Relaxed point defects in Tl2Te5O13 (P-1)

Each is one defect in a periodic cell, named by the atoms that it adds and removes. Nearby atoms may have rearranged, and its site needn't be the most stable one. Unless it was free, the lattice is the bulk crystal's, which may come from another functional.

O in place of one Te atom (O79Te29Tl12, charge -5, atomic moments summing to 0.9 μB), loosely relaxed in r2SCAN+rVV10:
120
Lattice="-9.1845 -8.5173 -0.2194 7.5401 0.4189 10.4964 -11.3229 8.1856 0.0465" pbc="T T T"
Te -9.675 -3.526 0.113
O -17.014 1.241 0.161
O -10.077 1.467 0.241
O -3.363 1.613 0.302
Te -14.045 4.875 0.254
Te -7.194 4.88 0.329
O -8.163 -5.698 0.463
O -12.547 2.716 0.539
O -5.786 2.923 0.767
O -12.506 -4.201 0.981
Te -6.083 -1.884 1.15
O -5.87 -4.29 1.153
Te -13 -1.906 1.152
O -10.205 4.152 1.226
O -6.212 -0.007 1.301
Te -10.86 6.547 1.354
O -13.26 -0.108 1.666
O 0.148 0.156 1.765
O -1.207 -2.227 1.893
Te -16.304 0.513 1.974
O -15.178 2.032 2.042
O -14.572 -2.509 2.098
Te -9.509 0.673 2.056
Te -2.685 0.817 2.124
O -8.283 2.109 2.191
O -1.516 2.318 2.207
O -7.597 -2.264 2.299
O -4.671 -2.269 2.331
Tl -8.49 -6.429 2.505
O -11.802 -2.293 2.587
Tl -12.966 1.859 2.577
Tl -6.112 1.681 2.76
O -6.35 -6.817 2.862
O -10.825 1.672 2.928
O -9.787 6.139 2.911
O -3.954 1.874 3.026
O -9.249 -4.26 3.143
Tl -11.599 -4.473 3.175
Tl -4.679 -4.315 3.23
O -13.696 3.863 3.267
O -7.022 4.109 3.346
Tl -9.259 3.946 3.375
O -15.604 -0.078 3.821
O -5.684 -0.422 3.95
O -8.928 0.13 3.962
O -2.012 0.221 3.961
Te -8.217 -2.993 4.074
O -6.712 -4.179 4.205
Te -5.958 5.409 4.201
O -4.466 4.232 4.306
Te -1.781 -2.945 4.39
O -11.232 4.003 4.4
O -13.296 1.304 4.746
Te -11.67 -1.05 4.81
O -6.604 -0.85 4.797
O 0.344 1.542 4.806
Te 1.979 -0.844 4.929
O -4.563 -5.729 5.005
O -3.65 -2.912 4.956
O -6.701 1.876 4.958
O -10.865 -2.754 5.054
O -9.214 2.599 5.317
O -2.137 2.813 5.263
O -8.489 5.658 5.264
O -13.392 -1.546 5.433
Te -14.996 0.838 5.411
Te -1.397 1.077 5.543
Te -8.179 0.937 5.559
O 0.334 -1.312 5.664
O -8.501 -4.204 5.944
Te -6.978 -5.373 6.121
O -1.57 -3.963 6.115
Te -11.288 2.962 6.094
O -6.098 4.393 6.211
Te -4.666 3.036 6.307
O -11.104 -0.219 6.419
O 2.684 0.066 6.503
O -3.653 0.63 6.549
O -5.915 -4.11 6.965
Tl -3.704 -3.76 7.033
O -10.372 4.25 7.142
O -3.567 4.356 7.109
Tl -8.114 4.469 7.213
Tl -1.309 4.577 7.246
Tl -6.825 -1.681 7.349
O -2.02 -1.379 7.318
O -3.412 -5.998 7.417
O -9.335 -1.98 7.397
O -6.709 6.706 7.483
O -7.876 2.197 7.695
Tl -0.005 -1.862 7.818
O -1.15 2.368 7.799
Tl -4.573 6.39 7.792
O -4.485 -1.888 7.917
Te -3.409 -0.349 8.151
O -11.99 2.335 8.228
O 1.632 2.634 8.247
O -5.195 2.713 8.224
O 2.175 -1.963 8.354
Te -10.472 -0.861 8.355
Te 3.325 -0.466 8.368
O -13.429 -0.082 8.442
O 0.44 0.181 8.63
O -2.511 6.22 8.61
O -6.077 0.199 8.807
Te -2.288 -6.463 8.906
O -2.892 -4.068 9.164
Te -6.677 1.909 9.175
Te 0.091 1.944 9.176
O -7.361 4.283 9.36
O -0.477 4.256 9.474
O -7.21 -2.855 9.755
O -0.426 -2.837 9.784
O -4.88 5.492 9.801
Te -5.813 -4.801 10.119
O -9.642 -1.517 10.1
Te 1.032 -4.841 10.165
O 4.103 -1.197 10.164
O -2.814 -1.412 10.294
Te -3.332 3.585 10.269

Tl in place of one O atom (O77Te30Tl13, charge +1), loosely relaxed in r2SCAN+rVV10:
120
Lattice="-9.1845 -8.5173 -0.2194 7.5401 0.4189 10.4964 -11.3229 8.1856 0.0465" pbc="T T T"
O -16.821 1.475 -0.068
Te -9.481 -3.582 0.08
O -10.276 1.35 0.163
Te -14.137 4.782 0.178
O -7.923 -5.451 0.276
O -3.517 1.528 0.332
Te -7.2 4.916 0.269
Tl -18.957 0.315 0.463
O -12.672 2.722 0.493
O -5.842 2.966 0.631
O -5.518 -4.009 0.948
O -12.569 -4.212 0.975
O -10.397 4.013 1.107
Te -10.741 5.897 1.157
Te -12.992 -1.849 1.268
Te -6.232 -1.741 1.303
O -10.752 -6.204 1.795
O -13.261 -0.087 1.879
O -6.645 0.017 1.867
Te -15.957 0.623 1.937
O -14.89 2.167 1.946
O -8.336 2.231 2.039
O -7.793 -2.506 2.115
Te -9.434 0.69 2.057
Te -2.735 0.86 2.128
O -14.559 -2.524 2.155
O -0.928 -2.213 2.23
O -5.991 -6.541 2.629
Tl -12.81 2.027 2.633
Tl -6.136 2.019 2.639
O -9.481 5.934 2.586
O -11.781 -2.318 2.653
O -5.062 -2.179 2.738
Tl -8.534 -6.598 2.905
O -10.722 1.717 2.992
Tl -11.607 -4.528 3.099
Tl -4.851 -4.439 3.142
O -4 1.88 3.087
O -9.394 -4.331 3.238
O -2.523 -4.149 3.236
Tl -9.217 3.869 3.39
O -6.927 4.079 3.375
O -15.503 0.009 3.78
O -8.8 0.147 3.892
Te -8.335 -3.014 4.049
O -1.887 0.397 4.003
O -6.853 -4.229 4.181
Te -1.507 -2.885 4.165
O -11.33 4.089 4.216
Te -5.964 5.439 4.253
O -4.404 4.27 4.423
Te -11.643 -1.017 4.809
O -13.231 1.419 4.803
O -6.422 1.444 4.8
Te -4.815 -0.896 4.889
Te 1.996 -0.84 4.918
O -4.466 -5.587 5.046
O -10.837 -2.695 5.138
O -3.987 -2.594 5.146
O -8.93 2.688 5.239
O -8.498 5.648 5.193
Te -14.961 0.93 5.389
O -2.33 2.861 5.364
O -13.366 -1.447 5.457
O -6.533 -1.366 5.517
Te -8.104 0.984 5.497
O 0.243 1.693 5.506
O 0.303 -1.307 5.581
Te -1.516 1.151 5.759
O -8.56 -4.091 5.995
O -1.71 -4.037 6.004
O -6.155 4.324 6.135
Te -7.126 -5.358 6.151
Te -11.542 2.92 6.182
Te -4.583 3.171 6.199
O -11.007 -0.13 6.4
O 2.732 0.06 6.411
O -4.205 -0.064 6.5
O -6.071 -4.023 7.004
Tl -3.783 -3.815 6.99
O -10.526 4.245 7.079
Tl -8.204 4.429 7.093
O -3.668 4.489 7.184
Tl -1.358 4.657 7.25
O -9.01 -1.762 7.3
O -2.214 -1.684 7.378
O -7.748 2.258 7.54
O -6.669 6.658 7.464
O -3.674 -5.981 7.551
Tl -6.843 -1.961 7.664
Tl -0.055 -1.855 7.721
O -1.383 2.46 7.848
Tl -4.513 6.549 7.846
O -12.173 2.219 7.956
O 2.161 -1.979 8.219
Te -10.246 -0.695 8.222
O 1.485 2.624 8.221
O -4.669 -2.156 8.295
O -11.518 -2.1 8.262
Te 3.366 -0.527 8.343
Te -3.474 -0.693 8.369
O -5.025 2.435 8.363
O 0.1 0.204 8.531
O -6.504 0.009 8.62
O -13.714 -0.041 8.657
Te -2.437 -6.367 8.927
O -2.674 -4.105 9.096
Te -6.72 1.81 9.091
Te -0.068 1.957 9.14
O -7.257 4.197 9.234
O -0.49 4.339 9.396
O -7.181 -2.852 9.701
O -0.296 -2.646 9.772
O -4.873 5.582 9.909
Te 1.276 -4.56 9.995
O -9.588 -1.469 10.039
Te -3.562 3.327 9.983
Te -5.794 -4.815 10.087
O -2.778 -1.477 10.149
O 3.98 -1.287 10.145

Tl in place of one O atom (O77Te30Tl13, charge +3), loosely relaxed in r2SCAN+rVV10:
120
Lattice="-9.1845 -8.5173 -0.2194 7.5401 0.4189 10.4964 -11.3229 8.1856 0.0465" pbc="T T T"
O -16.9 1.45 0.042
Te -9.617 -3.467 0.092
O -10.367 1.298 0.18
O -3.183 1.699 0.242
Te -14.186 4.775 0.208
Te -7.199 4.937 0.264
Tl -19.078 0.253 0.396
O -12.801 2.622 0.494
O -7.953 -5.463 0.569
O -5.693 2.965 0.658
O -12.418 -4.131 0.976
O -5.59 -4.043 1.133
Te -10.696 5.809 1.15
O -10.521 3.901 1.164
Te -13.056 -1.824 1.313
Te -6.19 -1.69 1.289
O -6.385 0.133 1.656
O -10.421 -6.291 1.944
O -13.538 -0.095 1.957
Te -16.094 0.478 1.998
Te -9.483 0.692 2.048
O -8.353 2.209 2.033
Te -2.553 0.869 2.058
O -14.577 -2.626 2.151
O -15.225 2.119 2.211
O -7.75 -2.272 2.254
O -0.83 -2.166 2.283
O -6.565 -7.288 2.514
O -9.367 5.835 2.497
Tl -12.932 1.962 2.632
Tl -6.068 2.043 2.644
O -11.854 -2.255 2.716
O -4.963 -2.058 2.699
Tl -8.224 -5.883 2.779
O -3.832 1.939 2.93
O -10.801 1.641 2.999
Tl -11.624 -4.52 3.109
O -2.411 -4.164 3.224
O -9.404 -4.096 3.209
Tl -4.677 -4.203 3.312
Tl -9.188 3.823 3.415
O -6.915 4.022 3.406
O -15.741 -0.058 3.866
O -8.752 0.137 3.871
O -1.964 0.227 3.937
O -6.892 -4.258 4.021
Te -8.268 -2.869 4.12
Te -1.406 -2.875 4.186
O -11.241 4.116 4.292
Te -5.95 5.378 4.283
O -4.405 4.202 4.446
Te -11.664 -1.023 4.816
Te -4.774 -0.846 4.845
O -13.367 1.406 4.777
O -6.384 1.451 4.791
Te 1.986 -0.885 4.919
O 0.421 1.551 4.859
O -4.653 -5.643 5.004
O -10.812 -2.685 5.139
O -3.975 -2.584 5.09
O -2.138 2.812 5.227
O -8.507 5.591 5.207
O -8.953 2.64 5.251
Te -15.07 0.92 5.417
O -13.375 -1.486 5.463
O -6.477 -1.377 5.48
Te -8.081 0.969 5.478
Te -1.313 1.121 5.503
O 0.297 -1.33 5.633
O -8.521 -4.138 5.973
O -1.685 -4.021 6.01
Te -7.043 -5.336 6.227
Te -11.537 2.91 6.239
O -6.153 4.243 6.176
Te -4.604 3.108 6.268
O -10.996 -0.124 6.405
O -4.109 -0.026 6.439
O 2.721 0.025 6.408
O -6.005 -3.945 6.936
Tl -3.691 -3.689 7.028
Tl -8.227 4.431 7.13
O -10.527 4.199 7.174
O -3.627 4.431 7.19
Tl -1.336 4.641 7.248
O -9.023 -1.792 7.305
O -2.203 -1.621 7.411
O -3.678 -5.869 7.46
O -6.724 6.523 7.492
O -7.869 2.252 7.569
Tl -6.852 -1.938 7.663
O -1.175 2.43 7.725
Tl -0.053 -1.834 7.787
Tl -4.548 6.469 7.831
O -12.195 2.22 8.006
Te -10.268 -0.703 8.198
O -4.671 -2.073 8.257
O 2.133 -1.998 8.261
Te -3.499 -0.588 8.33
Te 3.362 -0.558 8.332
O -5.15 2.519 8.338
O 1.611 2.704 8.299
O -13.968 -0.032 8.45
O -6.425 0.06 8.48
O 0.352 0.236 8.528
O -2.366 6.423 8.474
Te -2.527 -6.405 8.867
Te -6.805 1.794 9.076
Te 0.019 1.97 9.134
O -2.767 -4.066 9.155
O -7.435 4.152 9.346
O -0.484 4.349 9.394
O -7.182 -2.774 9.717
O -0.39 -2.65 9.823
O -4.935 5.506 9.895
O -9.625 -1.467 10.049
Te -3.646 3.297 10.042
Te -5.69 -4.732 10.089
O -2.849 -1.366 10.145
Te 1.237 -4.57 10.174
O 3.932 -1.301 10.175

Tl in place of one O atom (O77Te30Tl13, charge +5), loosely relaxed in r2SCAN+rVV10:
120
Lattice="-9.1845 -8.5173 -0.2194 7.5401 0.4189 10.4964 -11.3229 8.1856 0.0465" pbc="T T T"
Te -9.636 -3.438 0.068
O -10.347 1.348 0.145
Te -14.165 4.847 0.213
Te -7.296 4.982 0.241
Tl -18.685 0.134 0.284
O -3.322 1.713 0.257
O -8.016 -5.618 0.361
O -12.743 2.753 0.53
O -5.808 2.988 0.634
O -12.576 -4.085 0.922
O -5.708 -4.173 1.129
O -10.427 4.031 1.138
Te -13.125 -2.058 1.175
Te -6.247 -1.719 1.258
Te -10.78 5.891 1.283
O -6.511 0.086 1.671
O -10.529 -6.25 1.886
O -13.731 -0.076 1.938
Te -15.645 0.268 2.008
Te -9.476 0.681 2.029
O -8.372 2.216 2.044
O -14.704 -2.593 2.066
Te -2.641 0.892 2.056
O -6.938 -7.614 2.237
O -7.829 -2.352 2.165
O -15.203 2.075 2.175
O -0.999 -2.257 2.288
O -11.967 -2.317 2.648
Tl -6.119 2.036 2.617
Tl -12.901 2.077 2.637
Tl -8.314 -6.04 2.678
O -5.065 -2.109 2.699
O -9.544 5.882 2.724
O -3.894 1.98 2.95
O -10.815 1.626 2.967
Tl -11.642 -4.523 3.139
O -9.403 -4.211 3.158
Tl -4.748 -4.269 3.265
O -2.51 -4.156 3.285
Tl -9.237 3.819 3.408
O -6.966 4.03 3.447
O -15.808 -0.02 3.886
O -8.793 0.115 3.851
O -1.981 0.267 3.906
O -6.907 -4.367 3.964
Te -8.263 -2.96 4.046
Te -1.507 -2.863 4.244
O -11.345 4.064 4.317
Te -6.035 5.384 4.345
O -4.436 4.221 4.446
Te -11.693 -1.043 4.743
O -13.317 1.362 4.725
O -6.427 1.454 4.747
Te -4.8 -0.873 4.788
Te 2.061 -0.812 4.944
O 0.341 1.617 4.923
O -10.832 -2.708 5.04
O -3.956 -2.585 5.049
O -4.514 -5.589 5.127
O -9.012 2.639 5.245
O -2.244 2.803 5.287
O -8.358 5.692 5.253
O -6.486 -1.419 5.44
Te -8.109 0.967 5.448
Te -14.977 0.927 5.482
Te -1.369 1.103 5.528
O -13.356 -1.425 5.554
O 0.364 -1.285 5.62
O -8.532 -4.18 5.936
O -1.729 -3.995 6.05
Te -7.092 -5.407 6.201
Te -11.504 3.006 6.229
Te -4.585 3.149 6.219
O -6.132 4.362 6.193
O -10.936 -0.096 6.258
O -4.136 -0.029 6.386
O 2.76 0.106 6.467
O -6.027 -4.023 6.931
Tl -3.776 -3.846 6.942
O -10.466 4.353 7.027
Tl -8.207 4.441 7.142
O -8.982 -1.82 7.227
O -3.62 4.438 7.183
Tl -1.332 4.593 7.169
O -2.178 -1.596 7.399
O -3.295 -6.164 7.484
O -7.699 2.286 7.495
Tl -6.84 -1.927 7.635
O -6.509 6.915 7.589
O -1.181 2.374 7.717
Tl -0.015 -1.77 7.76
Tl -4.436 6.508 7.929
Te -10.239 -0.671 8.025
O -0.672 -5.576 8.141
O -11.474 -2.119 8.073
O -4.671 -2.131 8.164
O 2.233 -1.951 8.221
Te -3.535 -0.604 8.242
O 1.581 2.677 8.285
Te 3.346 -0.435 8.4
O -5.03 2.488 8.418
O -6.365 0.053 8.519
O 0.386 0.205 8.685
Te -2.225 -6.163 9.066
O -2.823 -4.098 9.116
Te -6.736 1.81 9.061
O -12.534 0.17 9.229
Te -0.012 1.969 9.158
O -7.246 4.251 9.259
O -0.5 4.391 9.338
O -7.254 -2.711 9.731
O -0.429 -2.657 9.769
Te -5.824 -4.771 10.023
O -9.738 -1.399 10.039
Te -3.613 3.336 10.006
O -4.871 5.713 10.015
Te 1.187 -4.589 10.068
O -2.951 -1.403 10.151
O 3.93 -1.229 10.223
O -9.397 1.835 10.262

Tl in place of one O atom (O77Te30Tl13, charge -1), loosely relaxed in r2SCAN+rVV10:
120
Lattice="-9.1845 -8.5173 -0.2194 7.5401 0.4189 10.4964 -11.3229 8.1856 0.0465" pbc="T T T"
Te -9.642 -3.508 0.062
O -9.978 1.486 0.196
O -3.259 1.579 0.209
Te -14.089 4.777 0.158
Te -7.215 4.917 0.229
Tl -18.719 0.511 0.408
O -12.429 2.777 0.56
O -5.727 2.898 0.621
O -12.496 -4.181 0.912
O -5.376 -4.074 0.855
Te -12.992 -1.852 1.241
O -10.064 4.2 1.173
Te -6.186 -1.729 1.332
Te -11.017 6.42 1.351
O -0.515 -0.092 1.672
Te -15.689 0.468 1.832
O -10.731 -6.197 1.931
O -13.244 -0.081 1.899
O -6.508 0.018 1.923
O -14.781 2.109 1.916
O -14.591 -2.486 2.098
O -7.766 -2.474 2.133
Te -9.329 0.702 2.068
Te -2.615 0.779 2.159
O -8.22 2.224 2.15
O -12.465 5.51 2.193
O -5.898 -6.776 2.315
O -11.792 -2.313 2.623
Tl -8.437 -6.301 2.739
Tl -12.739 2.099 2.674
Tl -6.049 2.1 2.694
O -5.039 -2.236 2.753
O -9.885 6.207 2.912
Tl -4.904 -4.575 3.02
O -10.664 1.705 2.959
Tl -11.678 -4.556 3.106
O -3.949 1.909 3.057
O -9.467 -4.149 3.209
O -6.999 4.171 3.349
O -2.659 -4.255 3.402
Tl -9.281 4.004 3.354
O -15.441 -0.049 3.729
O -8.778 0.14 3.927
O -1.988 0.309 4.049
O -6.873 -4.237 4.138
Te -8.331 -2.956 4.064
Te -1.578 -2.932 4.146
O -11.427 3.985 4.221
Te -5.95 5.472 4.233
O -4.447 4.319 4.307
Te -11.668 -0.995 4.802
O -13.255 1.416 4.83
Te -4.807 -0.884 4.869
Te 1.917 -0.77 4.925
O -6.44 1.504 4.861
O -4.574 -5.683 4.964
O -10.829 -2.65 5.123
O -3.925 -2.527 5.188
O -8.979 2.742 5.205
O -8.557 5.715 5.195
O 0.35 1.587 5.269
O -2.131 2.879 5.35
Te -14.985 0.885 5.368
O -13.371 -1.441 5.48
O -6.499 -1.365 5.522
Te -8.145 1.059 5.521
O 0.253 -1.267 5.641
Te -1.418 1.148 5.704
O -8.565 -4.132 5.97
Te -7.089 -5.355 6.106
O -1.751 -4.016 6.054
O -6.171 4.327 6.121
Te -11.585 2.94 6.219
Te -4.681 3.084 6.275
O -10.997 -0.096 6.372
O -4.202 -0.001 6.487
O 2.681 0.08 6.482
O -6.062 -3.987 6.947
Tl -3.804 -3.797 7.006
O -10.563 4.302 7.037
O -3.67 4.444 7.149
Tl -8.249 4.478 7.099
O -9.03 -1.782 7.248
Tl -1.399 4.582 7.172
O -2.215 -1.599 7.443
O -6.675 6.725 7.437
O -3.647 -5.996 7.491
O -7.828 2.31 7.527
Tl -6.882 -1.918 7.678
Tl -0.044 -1.843 7.773
O -1.252 2.385 7.814
Tl -4.547 6.422 7.846
O -0.859 -5.837 8.001
O -5.111 2.399 8.044
O -11.512 -2.144 8.183
Te -10.269 -0.728 8.183
O 1.561 2.57 8.174
O -4.701 -2.067 8.26
O 2.168 -1.961 8.261
Te -3.529 -0.588 8.309
Te 3.357 -0.493 8.345
O -13.605 -0.037 8.454
O -6.714 0.048 8.664
O 0.191 0.151 8.725
Te -2.462 -6.444 8.907
O -2.866 -4.076 9.137
Te -6.767 1.896 9.069
O -7.052 4.25 9.106
Te 0.023 1.965 9.167
O -0.469 4.322 9.343
O -7.195 -2.86 9.675
O -0.422 -2.779 9.762
Te 1.364 -4.696 9.942
O -4.84 5.695 9.944
Te -5.708 -4.84 10.047
O -9.578 -1.483 10.005
O -8.77 1.907 10.137
O -2.865 -1.403 10.207
O 3.993 -1.298 10.163
Te -3.243 3.579 10.252

Tl in place of one O atom (O77Te30Tl13, charge -3), loosely relaxed in r2SCAN+rVV10:
120
Lattice="-9.1845 -8.5173 -0.2194 7.5401 0.4189 10.4964 -11.3229 8.1856 0.0465" pbc="T T T"
Te -9.67 -3.753 0.036
O -8.331 -5.71 0.183
O -10.149 1.522 0.214
Te -14.04 4.678 0.205
O -17.229 1.253 0.349
Te -7.222 4.906 0.255
O -3.55 1.433 0.374
O -12.553 2.841 0.501
O -5.837 3 0.723
O -12.55 -4.287 0.955
Te -12.95 -1.93 1.102
Te -6.434 -1.519 1.105
O -6.804 0.347 1.133
O -10.154 4.222 1.127
O -6.226 -4.178 1.157
Te -10.832 6.44 1.17
O -12.833 -0.059 1.265
O -0.435 -0.103 1.283
O -14.956 2.151 1.558
O -8.164 -1.99 1.793
Te -16.011 0.62 1.865
Te -9.443 0.833 2.04
O -8.344 2.412 2.049
O -14.582 -2.344 2.119
O -1.638 2.267 2.094
Te -2.746 0.759 2.19
O -12.267 5.624 2.158
Tl -8.52 -7.027 2.341
O -11.918 -2.319 2.617
Tl -12.929 1.716 2.562
O -5.461 -1.455 2.669
Tl -6.206 1.891 2.667
O -9.69 6.374 2.723
Tl -11.617 -4.558 3.111
O -9.516 -3.965 3.057
Tl -4.378 -3.999 3.087
O -10.769 1.695 3.059
O -4.071 1.795 3.129
O -5.832 -7.032 3.161
Tl -9.12 4.152 3.308
O -6.885 4.18 3.348
O -13.396 3.689 3.433
Tl -7.138 -4.737 3.484
O -14.585 0.431 3.531
Te -8.975 -2.21 3.674
O -8.281 0.429 3.733
O -1.82 0.367 4.027
Te -1.252 -2.981 4.082
Te -5.858 5.523 4.18
O -10.979 4.234 4.412
O -4.393 4.313 4.36
Te -11.674 -0.967 4.796
Te -4.744 -0.812 4.978
Te 1.955 -0.699 5.01
O -6.283 1.629 4.988
O -10.836 -2.67 5.124
O -4.254 -5.474 5.164
O -3.908 -2.491 5.209
O -8.808 2.814 5.204
O -8.476 5.798 5.21
O -13.013 1.447 5.29
Te -14.842 0.993 5.412
O -2.075 2.884 5.352
O -13.354 -1.511 5.49
Te -8.031 1.127 5.525
O 0.428 1.599 5.498
O -6.447 -1.256 5.607
O 0.281 -1.28 5.662
Te -1.379 1.153 5.754
O -1.538 -3.985 6.08
O -6.135 4.35 6.183
O -8.45 -4.199 6.322
O -10.884 -0.13 6.316
Te -11.462 2.887 6.269
Te -4.669 3.104 6.269
Te -7.166 -5.544 6.39
O -4.092 0.048 6.565
O 2.659 0.067 6.607
Tl -3.733 -3.959 6.921
O -5.998 -4.175 7.103
Tl -8.202 4.486 7.097
O -10.43 4.233 7.213
O -3.65 4.411 7.192
Tl -1.339 4.558 7.169
O -8.979 -1.682 7.279
O -3.532 -6.281 7.508
O -2.213 -1.692 7.452
O -6.668 6.679 7.547
Tl -6.875 -2.095 7.606
O -7.932 2.237 7.611
Tl -0.059 -1.921 7.752
O -1.286 2.359 7.835
Tl -4.498 6.417 7.824
O -12.084 2.337 8.07
O -5.181 2.451 8.127
O -4.696 -2.16 8.185
Te -10.287 -0.739 8.235
O 2.155 -1.978 8.363
Te -3.504 -0.715 8.397
O -13.14 -0.133 8.425
O 1.569 2.319 8.419
O -2.257 6.286 8.361
Te 3.378 -0.546 8.482
O -6.545 -0.003 8.535
O -0.088 0.06 8.817
Te -2.306 -6.589 8.934
Te -6.738 1.778 9.037
O -2.937 -4.272 9.084
O -7.242 4.175 9.245
Te -0.139 1.866 9.287
O -0.465 4.302 9.389
O -7.204 -2.876 9.68
O -0.486 -2.902 9.675
O -4.841 5.617 9.893
O -9.588 -1.477 10.007
Te -5.809 -4.925 10.117
Te 0.956 -4.798 10.151
O -2.944 -1.616 10.173
O 4.042 -1.356 10.232
Te -3.345 3.635 10.201

Tl in place of one O atom (O77Te30Tl13, charge +2, atomic moments summing to 0.8 μB), loosely relaxed in r2SCAN+rVV10:
120
Lattice="-9.1845 -8.5173 -0.2194 7.5401 0.4189 10.4964 -11.3229 8.1856 0.0465" pbc="T T T"
O -16.883 1.444 -0.05
Te -9.55 -3.516 0.104
O -10.372 1.326 0.19
Te -14.173 4.791 0.193
O -3.283 1.648 0.263
Te -7.196 4.939 0.273
O -7.938 -5.438 0.414
Tl -19.021 0.288 0.462
O -12.788 2.675 0.501
O -5.748 2.975 0.641
O -12.47 -4.164 0.978
O -5.556 -4.069 1.1
O -10.52 3.948 1.161
Te -10.694 5.859 1.161
Te -12.987 -1.845 1.308
Te -6.191 -1.71 1.277
O -6.438 0.113 1.642
O -10.568 -6.26 1.934
O -13.3 -0.086 1.949
Te -15.933 0.404 1.932
Te -9.488 0.713 2.041
O -8.354 2.229 2.006
Te -2.641 0.856 2.102
O -14.544 -2.555 2.182
O -7.742 -2.321 2.228
O -15.155 2.102 2.18
O -0.826 -2.119 2.296
O -6.378 -7.492 2.437
O -9.363 5.862 2.504
Tl -12.894 2.017 2.641
Tl -6.112 2.029 2.633
O -11.79 -2.307 2.703
O -4.959 -2.064 2.687
Tl -8.311 -6.09 2.829
O -10.767 1.698 3.012
O -3.92 1.916 2.987
Tl -11.612 -4.535 3.117
O -9.401 -4.127 3.225
O -2.433 -4.128 3.21
Tl -4.702 -4.233 3.271
Tl -9.197 3.842 3.404
O -6.908 4.044 3.385
O -15.557 -0.112 3.802
O -8.74 0.164 3.857
O -1.985 0.264 3.983
O -6.851 -4.218 4.109
Te -8.282 -2.898 4.109
Te -1.421 -2.854 4.179
O -11.266 4.128 4.262
Te -5.953 5.399 4.28
O -4.396 4.229 4.45
Te -11.647 -1.018 4.819
O -13.322 1.442 4.793
O -6.392 1.454 4.797
Te -4.788 -0.855 4.878
Te 1.935 -0.874 4.908
O -4.644 -5.683 4.954
O -3.997 -2.593 5.113
O 0.334 1.548 5.142
O -10.818 -2.68 5.165
O -8.933 2.67 5.245
O -8.527 5.618 5.185
O -2.226 2.819 5.29
Te -15.033 0.901 5.371
O -13.366 -1.459 5.462
O -6.502 -1.356 5.504
Te -8.086 0.981 5.483
O 0.265 -1.367 5.642
Te -1.424 1.115 5.631
O -8.538 -4.119 5.979
O -1.697 -4.018 6.007
Te -7.057 -5.322 6.178
Te -11.555 2.908 6.219
Te -4.589 3.132 6.241
O -6.151 4.262 6.166
O -10.993 -0.111 6.402
O 2.73 0.03 6.368
O -4.16 -0.044 6.488
O -6.02 -3.956 6.95
Tl -3.709 -3.703 7.043
Tl -8.229 4.435 7.102
O -10.544 4.19 7.171
O -3.636 4.453 7.191
O -9.03 -1.781 7.319
Tl -1.338 4.66 7.265
O -2.229 -1.646 7.43
O -3.698 -5.877 7.475
O -6.712 6.543 7.458
O -7.823 2.262 7.554
Tl -6.855 -1.938 7.666
Tl -0.062 -1.854 7.782
O -1.237 2.449 7.76
Tl -4.539 6.491 7.828
O -12.225 2.167 7.953
O 2.145 -1.982 8.221
Te -10.263 -0.68 8.216
O -11.552 -2.067 8.268
O -4.686 -2.098 8.308
Te 3.373 -0.543 8.301
O 1.576 2.693 8.261
Te -3.503 -0.624 8.382
O -5.11 2.493 8.361
O -14.026 -0.034 8.456
O -6.464 0.045 8.545
O 0.29 0.239 8.478
Te -2.533 -6.41 8.873
O -2.716 -4.072 9.143
Te -6.789 1.808 9.087
Te 0.01 1.966 9.121
O -7.372 4.176 9.304
O -0.495 4.357 9.406
O -7.186 -2.783 9.713
O -0.357 -2.589 9.828
O -4.916 5.537 9.892
Te -3.646 3.32 10.029
Te -5.727 -4.759 10.086
Te 1.272 -4.571 10.103
O -9.621 -1.455 10.059
O 3.942 -1.289 10.14
O -2.841 -1.412 10.178
